Relaxed structures from a DFT study of an N vacancy near the interface of SiO2 on Si3N4

They can include metastable forms and reference structures, such as a clean host or a free molecule. Learned potentials proposed many of the starting structures, and made any amorphous part.

A periodic cell (H22N161O150Si194, charge -1), relaxed in HSE06:
527
Lattice="11.3 11.3 0 -11.3 11.3 0 0.0291 0.0511 25.4063" pbc="T T T"
O -4.994 10.145 0.13
O 6.308 10.147 0.147
Si -4.431 8.625 0.24
Si 6.868 8.625 0.251
Si -8.081 9.729 0.3
Si 3.22 9.731 0.316
O -0.799 10.586 0.324
O 10.49 10.589 0.333
O -2.296 5.913 0.361
N 1.794 6.477 0.357
N -0.579 7.87 0.436
O -2.282 17.198 0.363
N 1.796 17.775 0.351
N -0.577 19.17 0.438
Si -1.666 2.259 0.705
Si -1.657 13.558 0.697
O 5 5.925 0.796
N -7.105 8.369 0.809
N 4.198 8.372 0.82
O 5 17.22 0.789
O -0.217 2.957 0.948
N 1.682 9.269 0.886
O -0.208 14.255 0.949
N 1.679 20.57 0.87
Si 1.153 2.033 1.069
N -7.516 11.147 1.072
N 3.784 11.147 1.094
Si 1.16 13.329 1.064
Si -5.167 16.104 1.089
Si 6.133 16.099 1.084
N -2.999 3.104 1.301
Si 3.483 3.84 1.333
Si -5.786 10.915 1.273
Si 5.515 10.913 1.292
N -2.989 14.403 1.292
Si 3.484 15.138 1.329
Si -1.289 6.62 1.413
Si -1.285 17.918 1.416
N -5.023 12.343 1.606
N 6.272 12.341 1.627
O 2.564 13.846 1.677
O -8.741 13.851 1.68
N -6.205 14.819 1.723
N 5.093 14.816 1.724
N -4.671 7.966 1.824
N 6.631 7.964 1.835
N -2.028 12.177 1.824
N 9.266 12.18 1.838
Si -0.672 11.132 1.883
Si 10.622 11.134 1.891
N -0.097 5.513 2.01
Si 1.524 6.139 1.979
N -0.089 16.814 2.009
Si 1.53 17.44 1.975
Si -3.518 12.902 2.07
Si 7.777 12.906 2.086
N 0.674 0.891 2.217
N 0.686 12.185 2.213
N 2.716 4.97 2.34
N 2.718 16.266 2.339
N -4.186 5.288 2.428
Si -6.264 8.423 2.372
Si 5.038 8.419 2.384
N -4.18 16.587 2.432
Si 1.31 9.195 2.584
Si 1.31 20.5 2.57
Si -5.775 13.458 2.714
Si 5.52 13.461 2.727
Si -3.263 3.901 2.814
N -6.091 10.063 2.787
N 5.21 10.059 2.806
Si -3.256 15.197 2.804
N -2.149 7.116 2.893
N -0.312 9.776 2.853
Si -7.541 11.028 2.869
Si 3.762 11.024 2.89
N -2.143 18.417 2.899
H -1.021 20.358 2.945
N -0.311 21.076 2.855
Si -3.904 6.928 2.954
H -1.023 9.061 2.95
Si -3.897 18.227 2.963
N 1.476 7.546 3.09
N 1.483 18.851 3.077
N -4.218 13.848 3.404
N 7.074 13.854 3.416
Si -0.32 4.617 3.464
H 3.626 6.893 3.481
N -8.913 10.195 3.494
N 2.392 10.184 3.515
Si -0.314 15.924 3.464
H 3.617 18.21 3.474
N -6.987 12.568 3.612
N 4.31 12.57 3.636
N 0.876 3.424 3.738
N -1.808 3.844 3.746
N -6.891 7.496 3.686
N 4.411 7.487 3.695
N 0.88 14.724 3.741
N -1.804 15.153 3.741
Si 0.709 1.694 3.836
Si 2.38 4.237 3.848
Si 0.715 12.991 3.829
Si 2.384 15.539 3.851
H -1.569 1.865 4.133
H -1.562 13.181 4.118
N -0.827 12.571 4.441
N -0.826 1.274 4.469
Si -1.649 6.71 4.526
Si -1.635 18.031 4.539
N -0.141 5.993 4.645
N -4.476 7.39 4.573
N 6.832 7.389 4.583
N -0.131 17.305 4.643
N 2.413 5.657 4.737
Si 1.346 6.91 4.738
N 2.418 16.967 4.727
Si 1.353 18.226 4.727
N -9.326 12.445 4.884
N 1.965 12.435 4.902
N 3.445 3.523 4.972
N 3.432 14.824 4.997
N -2.884 5.554 5.08
Si -9.393 10.722 5.092
Si 1.905 10.709 5.106
Si -7.763 13.161 5.09
Si 3.526 13.161 5.112
N -2.855 16.87 5.106
Si -6.056 7.216 5.16
Si 5.251 7.203 5.166
H -3.877 13.773 5.191
H 7.411 13.755 5.205
Si -2.287 4.028 5.464
Si -2.268 15.335 5.457
N 0.34 10.397 5.671
N 0.356 21.724 5.696
N -2.033 7.759 5.843
Si -1 11.59 5.771
Si 10.309 11.607 5.815
Si -3.52 6.844 5.913
N -3.233 14.025 5.948
Si -3.505 18.16 5.928
N -2.023 19.088 5.854
Si 3.325 4.974 5.954
N 4.881 5.658 6.009
N 8.051 14.013 5.962
Si 3.307 16.292 5.962
N 4.864 16.973 6.02
H -5.686 10.718 6.095
N 1.871 7.673 6.227
N -8.206 10.142 6.205
N 3.074 10.125 6.247
N 1.873 19.001 6.208
N -2.354 10.654 6.257
N 8.935 10.686 6.293
H -0.516 5.06 6.405
H 5.551 10.665 6.421
H -0.458 16.32 6.381
N -6.221 8.291 6.546
N 5.072 8.267 6.56
N -7.083 12.817 6.637
N -1.185 4.354 6.683
N 4.169 12.824 6.688
N -1.128 15.613 6.656
Si -7.931 8.538 6.8
Si 3.363 8.504 6.812
Si -6.898 11.103 6.819
Si -1.993 9.062 6.889
Si -1.975 20.393 6.912
Si 4.28 11.121 6.975
N -0.539 0.846 7.346
N -0.561 12.138 7.307
N 2.329 5.13 7.38
N -4.301 6.549 7.387
Si 0.358 10.624 7.382
Si -5.5 16.546 7.423
N 2.276 16.466 7.367
Si 5.788 16.568 7.432
N -4.293 17.841 7.394
Si 0.411 21.965 7.413
Si -3.834 13.777 7.532
Si 7.459 13.782 7.556
N -5.249 14.818 7.633
N 6.049 14.836 7.646
N -3.59 9.15 7.729
N 7.706 9.151 7.742
Si -3.288 10.883 7.729
Si 1.841 18.097 7.737
Si 1.86 6.75 7.751
Si -4.966 8.136 7.85
Si 7.986 10.891 7.764
Si 6.339 8.122 7.858
N -0.531 9.262 7.944
N -4.471 12.144 7.854
N 6.787 12.161 7.92
N -0.505 20.6 7.949
N 1.63 11.497 8.146
Si -6.644 13.805 8.089
Si 4.665 13.843 8.092
N 0.563 3.173 8.229
N -9.627 11.555 8.204
Si -1.05 15.094 8.246
Si -1.066 3.793 8.255
N 3.186 7.66 8.334
N 0.58 14.452 8.271
N 3.193 18.974 8.307
Si 0.532 12.787 8.407
Si 0.528 1.513 8.467
N -2.39 2.709 8.506
N -6.929 10.72 8.506
N -2.373 14.01 8.495
Si 1.957 4.014 8.628
Si 1.947 15.368 8.63
N 4.209 10.833 8.7
N 4.912 5.5 8.844
N 0.597 6.915 8.927
N -8.107 14.241 8.876
N 3.251 14.385 8.882
N 4.907 16.833 8.853
N 0.596 18.272 8.929
N -2.408 11.16 9.175
N 8.871 11.161 9.203
Si -5.601 11.633 9.159
Si 5.654 11.666 9.239
Si 0.25 8.568 9.288
Si 0.304 19.939 9.294
Si 4.317 6.973 9.447
Si -8.513 10.944 9.372
Si 2.591 10.954 9.435
Si 4.311 18.313 9.438
N -5.659 8.127 9.466
N 5.629 8.116 9.466
N -1.086 4.856 9.601
Si -1.89 12.758 9.574
Si 9.394 12.767 9.606
H -6.033 16.219 9.593
N -1.076 16.167 9.581
H 5.28 16.273 9.609
N -6.199 13.103 9.653
N 5.074 13.152 9.71
N 1.789 20.84 9.808
N 1.694 9.526 9.859
N -0.246 1.342 10
N -0.21 12.56 9.964
N 1.733 4.809 10.145
H -1.957 16.238 10.065
H -1.88 4.75 10.214
Si 0.267 5.705 10.198
N 1.694 16.147 10.154
Si 0.241 17.074 10.184
N -4.811 10.639 10.271
N 6.449 10.634 10.295
Si -7.837 13.355 10.4
Si 3.545 13.599 10.418
Si -3.238 11.172 10.664
Si 8.029 11.185 10.682
N 2.404 12.279 10.672
Si -5.406 9.138 10.832
Si 5.859 9.122 10.84
N -0.388 8.636 10.877
H -2.456 18.471 10.943
N -0.344 20.087 10.876
N 3.882 6.438 11.03
H -2.495 6.996 11.046
N -2.853 12.87 10.97
N 8.368 12.885 10.969
N 3.856 17.81 11.027
Si 2.959 4.928 11.331
Si 2.903 16.352 11.345
Si 0.65 12.136 11.362
Si 1.222 20.671 11.418
Si 0.658 1.293 11.492
Si 1.175 9.174 11.455
N -7.58 14.687 11.665
N 3.627 14.794 11.708
Si -1.299 18.944 11.719
N -0.116 6.212 11.834
Si -1.314 7.493 11.761
N -0.133 17.632 11.799
O -4.225 8.741 11.91
O 7.033 8.743 11.928
N 4.457 9.132 11.902
N -6.795 9.19 11.902
N -2.57 10.749 12.217
N -10.251 10.871 12.165
Si 3.765 7.586 12.302
Si -7.542 7.675 12.296
N 0.931 10.643 12.26
N 8.651 10.792 12.254
N 2.041 7.975 12.391
N 2.053 19.408 12.37
Si -2.204 12.46 12.475
Si 8.971 12.519 12.512
N -0.501 12.877 12.584
N -0.7 1.708 12.67
O 2.259 5.369 12.753
O 2.206 16.786 12.761
Si 1.174 6.559 12.919
O -5.708 16.01 12.938
O 5.582 16.026 12.944
Si 1.151 18.018 12.887
Si -3.836 9.933 12.988
Si 7.402 9.946 13.002
N 6.033 11.046 13.032
N -5.171 11.068 13.022
Si -6.784 14.786 13.225
N -1.679 8.129 13.31
Si 4.579 10.198 13.306
Si -6.662 10.271 13.294
Si 4.478 14.845 13.252
N -1.713 19.515 13.284
H -1.096 8.932 13.52
O 3.232 11.073 13.515
O -7.976 11.195 13.501
H -1.163 20.337 13.51
O -5.864 13.537 13.634
O 5.287 13.508 13.592
N 4.655 7.023 13.748
N -6.651 7.068 13.737
Si -9.571 10.88 13.713
O -3.228 12.938 13.662
O 7.91 12.98 13.676
Si 1.672 10.707 13.788
Si -5.312 5.966 13.904
O -3.855 6.74 13.88
Si -5.291 17.235 13.902
O -3.849 18.042 13.871
Si -4.757 12.444 13.954
Si 6.41 12.435 13.958
Si 0.117 13.163 14.126
Si 0.032 1.968 14.151
O 1.176 14.37 14.193
O 1.061 3.203 14.279
O 0.851 6.831 14.501
Si -2.885 7.919 14.502
O 0.811 18.3 14.46
Si -2.903 19.247 14.485
O 3.561 3.694 14.581
N -3.709 9.428 14.637
N 7.536 9.437 14.647
O 0.92 11.844 14.618
O -10.368 11.979 14.557
O 3.564 15.075 14.617
O 1.514 20.856 14.618
O 1.465 9.388 14.666
N 4.82 9.517 14.896
N -6.428 9.565 14.875
Si -6.793 7.946 15.217
Si 4.509 7.888 15.233
O -1.046 13.442 15.19
O -1.104 2.161 15.265
O -5.126 5.177 15.32
O -5.084 16.453 15.32
Si 2.209 3.318 15.423
Si 1.521 7.983 15.444
Si 2.224 14.598 15.418
Si 1.515 19.447 15.387
O -4.856 11.822 15.465
O 6.318 11.816 15.471
Si -4.991 10.188 15.614
Si 6.249 10.175 15.625
O 3.04 7.603 15.819
O 3.021 19.015 15.777
O -2.187 7.73 15.946
O -2.191 19.061 15.923
O 2.407 13.182 16.247
O -5.71 7.407 16.33
O 5.623 7.386 16.327
O -8.906 13.202 16.253
O 1.556 4.396 16.512
O 1.511 15.671 16.451
Si -5 5.984 16.707
Si -4.96 17.267 16.703
Si -1.058 1.979 16.85
Si -1.063 13.289 16.788
O -0.793 17.12 16.829
O 0.802 19.625 16.822
O -0.828 5.758 16.851
O 0.826 8.212 16.878
Si -2.02 6.774 17.234
O -5.132 9.964 17.23
O 6.139 9.958 17.244
O -2.548 12.845 17.165
O 8.755 12.837 17.222
Si -2.002 18.115 17.213
O 0.087 0.941 17.292
O -3.51 6.115 17.338
O 0.081 12.274 17.279
O -3.472 17.417 17.33
Si 0.217 4.665 17.427
Si -9.606 12.212 17.376
Si 1.686 12.193 17.368
Si 0.195 15.975 17.387
O -9.31 10.595 17.498
O 1.954 10.568 17.474
O -0.744 14.68 17.503
O -0.677 3.343 17.594
O -5.809 16.422 17.745
O 5.451 16.426 17.741
Si 1.216 9.236 18.086
Si 1.216 20.576 18.077
O -6.597 14.093 18.391
O 4.676 14.089 18.382
Si -5.455 10.767 18.605
Si 5.83 10.762 18.621
Si -3.318 13.083 18.551
Si 7.958 13.088 18.584
O -4.009 14.547 18.607
O 7.262 14.55 18.607
O -1.645 18.846 18.632
O -1.656 7.505 18.651
O -0.21 9.68 18.721
O -4.451 11.994 18.712
O 6.825 11.995 18.732
O -9.022 12.881 18.736
O 2.263 12.858 18.731
Si -5.482 15.211 18.742
Si 5.789 15.213 18.734
O -0.199 21.016 18.741
O -6.905 11.466 18.761
O 4.376 11.454 18.77
O 0.58 5.128 18.92
O 0.575 16.378 18.89
Si -7.46 12.943 19.135
Si 3.825 12.935 19.134
O 2.092 8.398 19.194
O 2.079 19.688 19.161
Si -1.325 8.834 19.536
Si -1.322 20.164 19.538
O -2.241 12.79 19.712
O -2.736 9.573 19.774
O 8.562 9.594 19.784
O 9.024 12.812 19.755
O -5.26 9.832 19.922
O 6.034 9.83 19.938
O 3.84 6.571 20.216
O -5.55 15.933 20.179
O 5.727 15.932 20.172
O 3.824 17.87 20.204
Si 0.737 4.978 20.514
Si 2.506 7.474 20.482
Si 0.727 16.265 20.489
Si 2.487 18.773 20.455
O 1.838 3.814 20.73
O -7.376 13.408 20.68
O 3.914 13.407 20.675
O 1.832 15.108 20.721
O 1.323 6.443 20.945
Si -3.93 9.836 20.85
Si 7.367 9.842 20.864
O 1.301 17.737 20.903
O -0.696 8.74 21.044
O -0.703 20.051 21.049
Si 4.842 5.616 21.082
Si 4.825 16.92 21.076
Si -2.33 12.28 21.242
O -0.646 4.546 21.302
Si 8.954 12.289 21.279
O -0.653 15.84 21.283
Si 3.133 3.243 21.51
O -3.634 11.317 21.493
O 7.653 11.319 21.522
Si 3.125 14.544 21.506
O -1.062 11.352 21.612
O 10.224 11.36 21.633
O 2.878 8.462 21.724
O 2.851 19.758 21.7
O 3.995 4.542 21.957
O -5.519 6.537 21.975
O 5.792 6.532 21.987
O -4.036 8.704 22.004
O 7.269 8.704 22.012
O -2.336 13.696 22.034
O 3.981 15.846 21.954
Si -0.464 9.946 22.134
O 8.959 13.703 22.074
Si -0.472 21.252 22.144
O 1.112 10.255 22.369
O 1.105 21.56 22.375
Si -1.256 3.551 22.472
Si -1.263 14.847 22.455
O -8.637 13.767 22.821
O 2.656 13.766 22.815
Si -4.496 7.398 22.871
Si 6.81 7.401 22.882
O -0.01 2.686 23.003
Si -9.123 9.199 22.959
Si 2.186 9.206 22.97
O -0.017 13.988 22.997
O -3.22 6.476 23.271
O -3.211 17.786 23.285
O -1.169 9.452 23.497
O -1.172 20.751 23.506
Si 1.409 2.945 23.688
O -1.964 4.336 23.701
Si 1.403 14.245 23.683
O -1.98 15.626 23.683
O 1.452 4.623 23.757
O 1.277 8.148 23.802
O 1.449 15.922 23.754
O 1.272 19.438 23.792
O 3.673 6.55 24.019
O 3.674 17.845 24.012
O -8.085 9.816 24.052
O 3.215 9.83 24.069
Si -2.97 5.366 24.438
N -5.189 7.783 24.39
N 6.111 7.788 24.398
Si -2.966 16.663 24.44
Si 2.538 5.509 24.593
Si 2.538 16.806 24.588
H -1.746 13.13 24.729
H 9.54 13.127 24.739
O 1.501 1.894 24.916
O 1.5 13.191 24.909
O -4.376 4.762 25.02
O -4.375 16.069 25.025
Si -6.594 7.164 25.136
Si 4.706 7.168 25.143
Si -1.34 9.267 25.088
Si -1.342 20.567 25.097
O 3.353 4.242 25.191
O 3.351 15.538 25.187
O -2.859 8.884 25.35
Si 1.077 7.995 25.393
O 8.441 8.879 25.361
Si 1.076 19.291 25.385
